Relaxed structures from a DFT study of interstitial H in a stack of amorphous Ta2O5 between TiN(001) electrodes with 5.2 more O per nm²

They can include metastable forms and reference structures, such as a clean host or a free molecule. Learned potentials proposed many of the starting structures, and made any amorphous part.

A periodic cell (HN65O112Ta40Ti65), relaxed in HSE06:
283
Lattice="10.79 0 0 0 10.79 0 -1.1909 1.031 29.9205" pbc="T T T"
Ti 4.669 4.651 0.024
Ti 7.992 9.668 0.047
Ti 9.666 1.389 0.082
Ti 7.136 2.915 0.142
Ti 0.652 3.832 0.134
Ti 6.382 7.188 0.127
Ti 10.466 7.918 0.084
Ti 1.352 10.44 0.159
N 7.59 0.899 0.326
N 0.996 1.757 0.325
N 5.089 2.549 0.297
N 9.251 3.369 0.337
N 2.638 4.236 0.252
N 6.8 5.035 0.322
N 0.116 5.907 0.282
N 4.257 6.757 0.289
N 8.429 7.535 0.278
N 1.825 8.421 0.315
N 5.971 9.241 0.308
N 10.104 10.046 0.316
N 3.45 0.122 0.423
Ti 5.549 0.498 0.435
N 5.532 0.508 2.342
N 9.686 1.332 2.328
N 7.183 2.983 2.314
N 0.553 3.833 2.298
Ti 2.623 4.211 2.348
N 4.693 4.656 2.294
Ti 6.796 5.101 2.335
N 8.852 5.477 2.315
Ti 0.104 5.915 2.343
N 2.207 6.315 2.315
Ti 4.295 6.69 2.332
N 6.354 7.131 2.286
Ti 8.408 7.532 2.349
N 10.508 7.967 2.299
N 3.874 8.807 2.327
N 8.024 9.627 2.326
N 1.367 10.459 2.298
Ti 3.364 0.126 2.416
Ti 7.676 0.908 2.421
Ti 0.972 1.733 2.367
N 3.039 2.18 2.371
Ti 5.067 2.661 2.4
Ti 9.269 3.426 2.361
Ti 1.845 8.407 2.36
Ti 5.921 9.138 2.4
Ti 10.135 10.037 2.361
Ti 5.575 0.488 4.43
Ti 9.627 1.36 4.449
N 0.96 1.756 4.449
Ti 0.563 3.882 4.441
N 2.631 4.245 4.421
Ti 4.674 4.664 4.442
Ti 8.883 5.458 4.443
N 0.124 5.893 4.421
N 4.28 6.732 4.439
Ti 6.376 7.167 4.415
N 8.434 7.553 4.446
Ti 10.498 7.913 4.449
N 1.783 8.38 4.429
N 10.08 10.048 4.449
Ti 1.361 10.432 4.425
N 7.607 0.921 4.477
Ti 3.07 2.174 4.517
N 5.113 2.58 4.459
Ti 7.164 2.956 4.456
N 9.257 3.412 4.453
N 6.769 5.063 4.462
Ti 2.166 6.313 4.455
Ti 3.873 8.789 4.463
N 5.951 9.211 4.459
Ti 8.011 9.675 4.451
N 3.457 10.867 4.466
Ti 7.633 0.91 6.534
Ti 0.92 1.688 6.522
Ti 5.159 2.616 6.539
Ti 2.628 4.213 6.505
Ti 0.07 5.902 6.492
Ti 4.354 6.666 6.513
Ti 1.813 8.438 6.488
Ti 5.918 9.193 6.538
Ti 10.12 10.07 6.525
Ti 3.411 10.9 6.529
N 5.539 0.503 6.561
N 9.665 1.338 6.604
N 3.041 2.166 6.606
N 7.196 2.998 6.618
Ti 9.23 3.429 6.561
N 0.54 3.827 6.552
N 4.705 4.642 6.599
Ti 6.791 5.1 6.586
N 8.838 5.49 6.574
N 2.208 6.302 6.573
N 6.348 7.137 6.588
Ti 8.363 7.529 6.556
N 10.496 7.975 6.556
N 3.864 8.786 6.562
N 8.016 9.634 6.593
N 1.369 10.455 6.575
N 2.62 4.221 8.538
N 1.771 8.373 8.525
N 5.921 9.207 8.534
N 0.998 1.728 8.55
Ti 3.044 2.155 8.575
N 5.125 2.557 8.61
N 9.267 3.447 8.568
N 0.115 5.902 8.561
N 4.281 6.699 8.595
N 8.402 7.547 8.578
N 10.086 10.074 8.597
N 3.43 10.887 8.575
N 7.614 0.923 8.659
Ti 0.558 3.872 8.703
N 6.764 5.098 8.661
Ti 2.2 6.291 8.717
Ti -0.235 7.962 8.658
Ti 3.823 8.735 8.677
Ti 7.212 2.987 8.846
Ti 8.026 9.664 8.84
Ti 5.54 0.48 8.895
Ti 9.679 1.347 8.89
Ti 4.637 4.608 8.919
Ti 6.301 7.163 8.936
Ti 1.347 10.467 8.871
Ti 8.862 5.548 9.036
O 0.596 3.766 10.48
O -0.263 7.976 10.485
O 3.647 8.859 10.48
O 1.622 10.464 10.619
O 5.23 11.045 10.62
O 9.989 1.528 10.682
O 7.484 3.148 10.67
O 4.341 4.238 10.67
O 2.249 6.162 10.665
O 6.176 7.458 10.691
O 7.77 9.558 10.663
O 9.004 5.844 10.783
O 3.198 1.738 11.147
Ta 3.438 10.492 11.351
Ta 0.172 2.601 11.913
Ta 9.855 7.239 12.001
Ta 6.719 8.78 12.024
Ta 3.921 3.162 12.22
Ta 2.169 5.72 12.407
O 5.711 2.747 12.48
Ta 7.516 3.42 12.516
O 9.523 3.461 12.65
O 1.919 3.727 12.572
O 4.816 9.553 12.579
O 8.135 7.733 12.705
O 0.314 6.04 12.79
O 0.73 1.093 12.935
O -0.146 8.785 12.864
O 2.573 9.979 13.145
O 3.981 5.016 13.174
O 6.944 5.072 13.169
O 2.712 7.318 13.236
O 7.083 10.282 13.243
O 5.543 7.526 13.433
O 7.753 2.158 13.93
Ta 0.605 10.179 13.86
O 3.755 2.062 13.967
Ta 3.903 8.572 13.986
O 9.5 10.642 14.233
Ta 5.653 5.805 14.446
Ta 7.812 11.22 14.659
O 1.232 8.656 15.076
O 5.451 4.016 15.289
O 4.248 6.914 15.401
O 4.204 9.711 15.5
Ta 4.457 2.441 15.592
O 7 6.494 15.571
O 0.751 11.074 15.598
O 5.921 1.056 15.683
O 9.551 7.914 15.942
O 7.163 9.739 15.886
O 2.922 3.4 16.155
O 0.904 5.774 16.225
O 8.839 1.093 16.503
Ta 0.684 7.598 16.521
Ta 7.809 8.068 16.593
O 0.324 2.923 16.71
Ta -0.032 1.179 17.004
Ta 5.3 10.342 16.972
O 5.688 8.397 17.22
O 4.087 1.275 17.295
Ta 1.714 4.308 17.297
O 2.456 7.936 17.269
O 5.435 5.534 17.527
Ta 4.106 7.034 17.468
O 7.6 3.251 17.6
O 2.986 5.514 17.891
O 8.24 6.475 17.925
Ta 7.079 5.012 18.073
O 1.451 11.249 18.134
O 8.364 8.918 18.162
O 0.004 7.768 18.333
O 6.612 11.186 18.27
Ta 8.056 1.577 18.402
O 4.043 10.069 18.609
O 9.837 1.086 18.749
O 2.404 2.914 18.736
O 0.539 4.537 18.857
Ta 2.926 0.973 19.056
O 4.467 7.522 19.232
Ta 9.256 7.738 19.467
H 5.508 0.91 19.632
O 6.91 4.93 19.84
O 8.005 2.303 20.149
O 4.84 1.192 20.289
Ta 1.24 3.619 20.325
O 7.35 7.895 20.354
Ta 3.682 8.829 20.368
O 9.123 6.203 20.501
O 2.512 10.383 20.603
O 1.929 1.801 20.737
O 9.645 8.975 20.887
O 2.451 4.786 21.006
O -0.431 3.382 21.216
O 2.757 7.503 21.201
O 7.1 10.546 21.229
Ta 7.233 6.261 21.409
O 5.355 6.042 21.551
O 4.809 9.328 21.715
Ta 8.555 3.032 21.878
Ta 8.121 9.189 21.986
Ta 5.687 0.783 22.154
Ta 3.549 5.906 22.258
O 6.771 2.2 22.444
O 7.98 4.707 22.368
Ta 2.044 11.504 22.45
O 4.013 1.413 22.845
O 7.549 7.544 22.822
O 0.394 11.071 23.048
O 3.979 4.346 23.212
O 1.851 2.401 23.327
O 1.805 5.959 23.265
O 9.22 2.166 23.376
O 8.819 10.107 23.414
O 4.166 7.311 23.475
O 2.811 9.994 23.489
O 5.841 10.368 23.681
Ta 4.385 9.121 23.881
Ta 3.317 2.962 24.436
Ta 9.725 11.493 24.52
Ta 1.348 5.932 25.017
O 0.472 7.644 25.085
O 5.139 3.082 25.323
O 2.388 4.226 25.368
O -0.268 5.071 25.506
O 0.35 1.347 25.592
O 3.03 1.462 25.717
O 4.493 8.76 25.702
O 8.402 1.257 25.827
O 7.86 4.301 25.925
O 9.584 10.013 25.941
O 5.495 5.945 26.049
O 2.653 6.801 26.08
Ta 6.084 4.196 26.416
O 1.334 9.838 26.389
O 9.232 7.233 26.473
Ta -0.06 8.579 26.631
Ta 9.151 5.454 26.801
Ta 4.314 7.165 26.842
Ta 1.72 11.66 26.913
Ta 8.823 11.2 27.506
O 1.931 2.517 28.097
O 7.657 6.02 28.121
O 0.807 7.639 28.111
O 5.855 3.752 28.169
O -0.622 4.853 28.226
O 3.701 5.875 28.202
O 5.072 8.159 28.237
O 9.399 9.273 28.211
O 2.753 10.561 28.248
O 7.107 10.725 28.166
O -0.033 11.488 28.172
O 8.57 2.201 28.251
Ti 1.891 3.063 29.768
Ti 7.632 6.39 29.833
Ti 1.024 7.44 29.885
Ti 2.71 9.945 29.896

A periodic cell (N65O112Ta40Ti65), relaxed in HSE06:
282
Lattice="10.79 0 0 0 10.79 0 -1.1909 1.031 29.9205" pbc="T T T"
Ti 7.985 9.667 0.037
Ti 9.664 1.389 0.074
Ti 7.129 2.916 0.132
Ti 0.647 3.828 0.124
Ti 6.377 7.187 0.117
Ti 10.452 7.926 0.065
Ti 1.342 10.442 0.142
N 2.629 4.241 0.245
N 7.581 0.901 0.326
N 0.986 1.759 0.322
N 5.088 2.548 0.291
N 9.245 3.37 0.334
N 6.791 5.038 0.315
N 0.115 5.91 0.281
N 4.248 6.754 0.284
N 8.422 7.537 0.272
N 1.815 8.42 0.312
N 5.962 9.246 0.304
N 10.096 10.043 0.322
N 3.444 0.121 0.419
Ti 5.539 0.499 0.435
N 5.527 0.508 2.339
N 9.68 1.333 2.325
N 7.177 2.984 2.313
N 0.548 3.833 2.297
Ti 2.626 4.215 2.34
N 4.688 4.656 2.295
Ti 6.779 5.101 2.334
N 8.845 5.478 2.317
Ti 0.107 5.916 2.34
N 2.201 6.314 2.314
Ti 4.285 6.685 2.327
N 6.348 7.132 2.282
N 10.501 7.966 2.301
N 3.867 8.806 2.331
N 8.017 9.626 2.326
N 1.362 10.459 2.297
Ti 3.353 0.124 2.416
Ti 7.679 0.907 2.421
Ti 0.957 1.734 2.368
N 3.034 2.18 2.37
Ti 5.069 2.67 2.399
Ti 9.256 3.425 2.36
Ti 8.405 7.534 2.35
Ti 1.838 8.405 2.357
Ti 5.911 9.133 2.4
Ti 10.133 10.038 2.363
Ti 5.562 0.486 4.432
Ti 9.627 1.36 4.448
N 0.956 1.754 4.449
Ti 0.558 3.884 4.443
N 2.625 4.245 4.42
Ti 4.667 4.66 4.446
Ti 8.884 5.457 4.444
N 0.119 5.893 4.421
N 4.275 6.731 4.439
Ti 6.376 7.165 4.414
N 8.427 7.551 4.448
Ti 10.485 7.909 4.45
N 1.779 8.378 4.43
Ti 7.998 9.67 4.448
Ti 1.364 10.43 4.428
N 7.601 0.921 4.479
Ti 3.065 2.171 4.51
N 5.107 2.58 4.458
Ti 7.156 2.959 4.453
N 9.253 3.41 4.453
N 6.765 5.061 4.463
Ti 2.156 6.311 4.456
Ti 3.876 8.792 4.463
N 5.945 9.209 4.459
N 10.074 10.046 4.451
N 3.451 10.866 4.465
Ti 7.637 0.903 6.542
Ti 0.903 1.684 6.518
Ti 5.164 2.619 6.538
Ti 2.63 4.218 6.506
Ti 0.072 5.899 6.494
Ti 4.348 6.663 6.519
Ti 1.806 8.433 6.49
Ti 5.917 9.188 6.54
Ti 10.113 10.068 6.528
Ti 3.405 10.895 6.525
N 5.533 0.501 6.558
N 9.659 1.336 6.605
N 3.035 2.163 6.608
N 7.192 2.997 6.617
Ti 9.22 3.422 6.559
N 0.535 3.825 6.552
N 4.702 4.64 6.6
Ti 6.778 5.099 6.59
N 8.833 5.488 6.571
N 2.204 6.3 6.575
N 6.345 7.135 6.586
Ti 8.359 7.531 6.558
N 10.491 7.972 6.56
N 3.859 8.785 6.565
N 8.01 9.63 6.591
N 1.365 10.452 6.577
N 2.616 4.219 8.536
N 1.769 8.364 8.528
N 5.919 9.207 8.54
N 0.993 1.724 8.551
Ti 3.031 2.146 8.576
N 5.122 2.553 8.61
N 9.263 3.438 8.572
N 0.114 5.899 8.564
N 4.274 6.699 8.6
N 8.401 7.551 8.584
N 10.081 10.07 8.604
N 3.43 10.888 8.568
N 7.614 0.918 8.658
Ti 0.552 3.866 8.714
N 6.76 5.087 8.671
Ti 2.196 6.292 8.73
Ti -0.246 7.962 8.673
Ti 3.826 8.738 8.688
Ti 5.526 0.483 8.903
Ti 9.69 1.34 8.913
Ti 7.218 2.994 8.866
Ti 4.636 4.589 8.946
Ti 8.017 9.651 8.867
Ti 1.351 10.458 8.876
Ti 6.296 7.16 8.969
Ti 8.859 5.547 9.052
O 0.592 3.745 10.48
O -0.27 7.971 10.493
O 3.647 8.868 10.482
O 1.624 10.455 10.62
O 5.221 11.052 10.622
O 10.008 1.51 10.687
O 7.493 3.13 10.672
O 4.338 4.219 10.669
O 2.243 6.151 10.656
O 6.181 7.462 10.7
O 7.765 9.553 10.671
O 9.003 5.836 10.783
O 3.183 1.727 11.165
Ta 3.432 10.493 11.379
Ta 0.194 2.586 11.942
Ta 9.863 7.241 12.027
Ta 6.724 8.796 12.078
Ta 3.92 3.143 12.258
Ta 2.171 5.711 12.407
O 5.716 2.733 12.464
Ta 7.519 3.405 12.531
O 1.899 3.706 12.578
O 4.814 9.555 12.593
O 9.531 3.438 12.654
O 8.138 7.718 12.719
O 0.311 6.019 12.791
O -0.141 8.757 12.892
O 0.744 1.081 12.962
O 3.961 4.983 13.157
O 6.948 5.057 13.161
O 2.724 7.301 13.212
O 2.571 9.973 13.152
O 7.106 10.275 13.256
O 5.556 7.527 13.435
O 7.746 2.157 13.946
Ta 0.617 10.16 13.899
O 3.767 2.05 13.974
Ta 3.905 8.564 14.009
O 9.515 10.653 14.204
Ta 5.683 5.81 14.472
Ta 7.849 11.227 14.707
O 1.296 8.607 15.06
O 5.465 4.013 15.278
O 4.26 6.896 15.389
O 4.228 9.693 15.496
Ta 4.484 2.43 15.607
O 7.037 6.489 15.552
O 0.725 10.977 15.645
O 5.936 1.041 15.683
O 9.591 7.916 15.943
O 7.198 9.704 15.854
O 2.949 3.382 16.168
O 0.925 5.76 16.263
O 8.86 1.071 16.5
Ta 0.718 7.585 16.538
Ta 7.847 8.066 16.597
O 0.383 2.866 16.775
Ta 5.315 10.339 17.019
Ta 0.053 1.118 17.102
O 5.709 8.385 17.224
O 4.132 1.291 17.311
Ta 1.746 4.283 17.334
O 2.484 7.928 17.279
O 5.485 5.537 17.515
Ta 4.138 7.023 17.481
O 7.601 3.238 17.575
O 3.029 5.5 17.891
O 8.271 6.465 17.925
Ta 7.117 4.995 18.086
O 8.39 8.919 18.157
O 6.668 11.114 18.212
O 1.514 11.302 18.186
O 0.024 7.777 18.348
Ta 8.057 1.545 18.369
O 4.054 10.063 18.608
O 9.812 1 18.764
O 2.464 2.955 18.788
O 0.547 4.536 18.869
Ta 3.069 1.044 19.142
O 4.466 7.509 19.237
Ta 9.272 7.76 19.485
O 6.945 4.921 19.853
O 8.044 2.327 20.103
O 4.636 1.267 20.349
O 7.349 7.91 20.341
Ta 3.63 8.827 20.339
Ta 1.231 3.631 20.356
O 9.132 6.232 20.526
O 2.5 10.392 20.631
O 1.875 1.812 20.768
O 9.604 9.014 20.899
O 2.442 4.79 21.037
O -0.449 3.421 21.239
O 2.733 7.48 21.189
O 7.08 10.611 21.189
Ta 7.233 6.278 21.412
O 5.354 6.027 21.522
O 4.801 9.279 21.649
Ta 8.519 3.059 21.836
Ta 5.608 0.882 21.965
Ta 8.048 9.229 21.962
Ta 3.565 5.931 22.247
O 6.674 2.308 22.293
O 7.981 4.739 22.379
Ta 2.053 11.533 22.464
O 7.481 7.582 22.814
O 3.993 1.445 22.952
O 0.407 11.08 23.096
O 3.99 4.362 23.22
O 9.133 2.124 23.326
O 1.825 2.437 23.342
O 1.815 5.968 23.281
O 8.801 10.105 23.402
O 4.188 7.32 23.453
O 2.83 9.987 23.454
O 5.837 10.392 23.537
Ta 4.431 9.156 23.806
Ta 3.34 2.962 24.399
Ta 9.703 11.488 24.474
Ta 1.383 5.908 25.026
O 0.483 7.634 25.095
O 5.15 3.082 25.337
O 2.414 4.24 25.374
O -0.259 5.072 25.506
O 0.31 1.369 25.602
O 4.586 8.778 25.65
O 3.014 1.48 25.724
O 8.38 1.246 25.816
O 7.858 4.307 25.922
O 9.581 10.012 25.924
O 5.504 5.959 26.035
O 2.674 6.844 26.075
Ta 6.081 4.21 26.414
O 1.331 9.853 26.375
O 9.224 7.236 26.469
Ta -0.058 8.584 26.602
Ta 9.159 5.455 26.779
Ta 4.343 7.227 26.778
Ta 1.689 11.684 26.877
Ta 8.81 11.204 27.477
O 1.907 2.526 28.101
O 7.654 6.028 28.12
O 0.802 7.646 28.106
O 8.561 2.201 28.247
O 5.858 3.763 28.174
O -0.632 4.855 28.225
O 3.712 5.893 28.181
O 5.051 8.177 28.233
O 9.38 9.274 28.204
O 2.732 10.564 28.242
O 7.097 10.731 28.164
O -0.056 11.486 28.175
Ti 1.882 3.065 29.764
Ti 7.625 6.393 29.821
Ti 3.487 5.692 29.891
Ti 1.018 7.443 29.867
Ti 2.707 9.956 29.872
